Relaxed crystal structures

Cd2GeO4 (R-3), relaxed in HSE06:
{"group": "R-3", "cell": {"a": 15.245, "c": 10.298}, "sites": [["Cd", "18f", 0.0199, 0.2076, 0.0861], ["Cd", "18f", 0.0284, 0.2196, 0.4212], ["Ge", "18f", 0.018, 0.2125, 0.7498], ["O", "18f", 0.0078, 0.322, 0.748], ["O", "18f", 0.0728, 0.201, 0.893], ["O", "18f", 0.0836, 0.2078, 0.6118], ["O", "18f", 0.1125, 0.2212, 0.2521]]}

Mg2GeO4 (R-3), relaxed in HSE06:
{"group": "R-3", "cell": {"a": 14.243, "c": 9.582}, "sites": [["Mg", "18f", 0.0198, 0.2097, 0.0844], ["Mg", "18f", 0.024, 0.2162, 0.4175], ["Ge", "18f", 0.019, 0.2135, 0.7498], ["O", "18f", 0.0043, 0.3282, 0.7501], ["O", "18f", 0.0812, 0.2053, 0.9032], ["O", "18f", 0.0874, 0.2104, 0.5984], ["O", "18f", 0.1019, 0.2154, 0.251]]}
